Relaxed structures from a DFT study of these cases:
- a regular Si-Si bond with added O near the interface of SiO2 on Si(001) (model 3)
- a regular Si-Si bond near the interface of SiO2 on Si(001) (model 3)

They can include metastable forms and reference structures, such as a clean host or a free molecule. Learned potentials proposed many of the starting structures, and made any amorphous part.

A periodic cell (H6O70Si133), relaxed in HSE06:
209
Lattice="10.8886 0 0 0 10.8886 0 0.5359 0.1607 30.0152" pbc="T T T"
O 2.829 8.19 0.175
O 8.324 2.711 0.274
Si 4.418 4.12 0.637
Si 1.675 7.098 0.623
Si 3.948 9.312 0.644
Si 1.299 1.284 0.722
Si 7.257 1.563 0.787
Si 7.473 7.383 0.801
Si 9.163 9.105 0.768
Si 9.438 3.777 0.86
Si 2.842 5.418 1.865
Si 2.838 0.031 1.98
Si 8.336 5.522 1.998
Si 0.109 8.207 1.986
Si 5.593 8.214 1.963
Si 5.684 2.775 2.063
Si 8.313 10.85 2.112
Si 0.058 2.615 2.186
Si 4.235 1.391 3.335
Si 1.503 4.091 3.329
Si 4.236 6.769 3.279
Si 6.989 4.167 3.413
Si 9.729 6.796 3.395
Si 1.471 9.57 3.36
Si 6.854 9.573 3.423
Si 9.643 1.272 3.532
Si 2.867 8.161 4.647
Si 2.869 2.746 4.7
Si 0.18 5.439 4.746
Si 5.571 5.476 4.734
Si 8.293 8.176 4.701
Si 5.544 0.052 4.771
Si 8.304 2.746 4.767
Si 0.162 10.855 4.823
Si 1.516 1.387 6.098
Si 6.926 1.403 6.115
Si 4.219 4.105 6.082
Si 9.692 4.086 6.104
Si 1.534 6.825 6.072
Si 6.942 6.832 6.09
Si 4.187 9.529 6.069
Si 9.648 9.506 6.113
Si 2.876 5.473 7.449
Si 8.31 5.452 7.433
Si 0.143 8.156 7.438
Si 5.572 8.197 7.439
Si 2.852 10.896 7.444
Si 8.307 10.914 7.446
Si 0.152 2.731 7.468
Si 5.574 2.761 7.457
Si 4.212 1.387 8.782
Si 9.661 1.38 8.83
Si 1.516 4.103 8.804
Si 6.951 4.107 8.815
Si 4.229 6.835 8.825
Si 9.678 6.798 8.794
Si 1.481 9.538 8.799
Si 6.938 9.561 8.793
Si 5.585 0.06 10.126
Si 8.296 8.162 10.118
Si 2.882 2.751 10.158
Si 8.298 2.75 10.196
Si 11.036 5.445 10.156
Si 5.601 5.469 10.174
Si 2.847 8.202 10.173
Si 11.024 10.893 10.17
Si 1.521 1.382 11.495
Si 6.887 1.411 11.546
Si 4.247 4.106 11.537
Si 9.679 4.117 11.544
Si 1.501 6.794 11.522
Si 6.966 6.825 11.532
Si 9.63 9.512 11.483
Si 4.237 9.605 11.477
Si 11.055 2.729 12.845
Si 10.969 8.128 12.833
Si 5.576 8.226 12.808
Si 8.216 10.845 12.807
Si 2.929 0.088 12.864
Si 2.904 5.466 12.891
Si 8.325 5.481 12.931
Si 5.573 2.794 12.98
Si 1.552 9.482 14.012
Si 9.591 1.333 14.053
Si 1.547 4.077 14.222
Si 4.277 6.9 14.208
Si 6.87 9.532 14.248
Si 9.65 6.84 14.341
Si 4.201 1.452 14.377
Si 6.97 4.167 14.35
Si 11.102 10.885 15.223
Si 8.371 2.664 15.538
Si 2.803 8.199 15.5
Si 11.071 5.409 15.57
Si 5.73 5.741 15.662
Si 8.182 8.178 15.665
Si 5.554 10.905 15.65
Si 3.015 3.004 15.767
O 1.146 1.122 15.934
O 10.588 10.039 16.508
Si 10.085 3.671 16.778
Si 7.209 1.149 16.915
Si 4.141 4.678 16.886
Si 1.71 6.624 16.871
Si 4.001 9.625 16.884
Si 9.179 9.608 17.147
Si 0.829 2.072 17.224
O 2.335 2.685 17.29
Si 6.877 7.073 17.274
O 2.945 5.688 17.419
O 8.257 10.907 17.489
H 3.095 10.56 17.606
H 9.651 4.045 18.131
O 0.909 7.304 18.122
O 6.617 2.015 18.161
O 4.93 4.076 18.179
Si 5.351 8.5 18.391
O 0.337 1.223 18.51
O 9.574 8.824 18.517
Si 6.212 3.402 18.88
O 7.49 4.404 18.922
O 9.557 6.262 19.042
Si 10.499 7.588 19.036
Si 7.954 5.95 19.157
O 5.956 9.779 19.244
O 4.737 7.489 19.537
Si 10.924 1.177 20.096
O 5.773 3.083 20.382
O 9.336 1.105 20.467
O 11.033 8.033 20.496
O 0.651 2.528 20.7
O 7.664 6.283 20.731
Si 5.647 10.35 20.732
O 0.696 10.692 20.67
O 4.661 0.735 20.787
O 3.219 2.879 21.076
Si 4.54 7.628 21.144
Si 4.69 2.281 21.259
O 1.572 4.906 21.42
Si 10.942 9.384 21.387
O 7.049 10.822 21.351
O 3.017 7.212 21.48
Si 8.602 0.206 21.612
Si 1.745 3.286 21.601
O 4.91 9.156 21.551
O 9.374 9.677 21.672
O 5.491 6.651 22
Si 6.983 6.076 22.189
Si 2.307 6.03 22.323
O 6.953 4.519 22.646
O 5.217 2.461 22.779
O 0.814 9.151 22.785
O 8.729 0.95 23.033
O 1.46 2.794 23.108
O 3.45 5.217 23.128
O 1.32 6.667 23.423
O 7.703 6.919 23.37
Si 6.189 3.456 23.608
H 1.896 3.223 23.848
Si 0.66 8.042 23.948
O 10.008 7.743 24.229
Si 8.102 1.191 24.493
O 7.209 2.538 24.453
O 5.308 4.304 24.668
Si 3.91 5.096 24.658
Si 8.585 7.2 24.698
O 7.21 10.784 24.93
O 2.727 4.216 25.338
O 4.074 6.553 25.321
O 1.343 8.575 25.292
O 9.34 1.435 25.502
O 8.754 5.808 25.523
O 7.955 8.345 25.664
O 5.448 8.816 25.736
H 2.81 10.565 25.832
Si 6.894 9.541 25.929
O 0.77 2.676 26.187
Si 4.551 7.641 26.421
Si 2.136 9.406 26.427
Si 10.161 2.22 26.641
Si 2.043 3.556 26.641
O 9.364 3.596 26.985
Si 8.989 5.178 26.995
O 3.248 8.376 27.042
O 3.144 2.611 27.343
O 5.328 4.131 27.431
O 6.935 10.171 27.429
O 5.402 6.812 27.533
O 1.643 4.753 27.635
O 1.097 9.938 27.552
O 10.205 6.008 27.701
O 5.386 1.432 27.768
O 7.622 5.367 27.828
O 10.344 1.16 27.86
Si 4.59 2.811 28.028
Si 6.04 5.434 28.103
Si 6.169 0.216 28.508
Si 0.588 5.517 28.583
Si 11.034 10.756 28.571
O 9.94 9.737 29.207
O 1.389 6.713 29.316
O 5.122 10.176 29.324
H 7.728 7.294 29.385
O 7.228 0.914 29.502
O 4.423 3.122 29.608
O 10.905 4.457 29.647
O 5.783 5.353 29.708
H 2.387 2.395 29.772
O 0.98 0.356 29.861
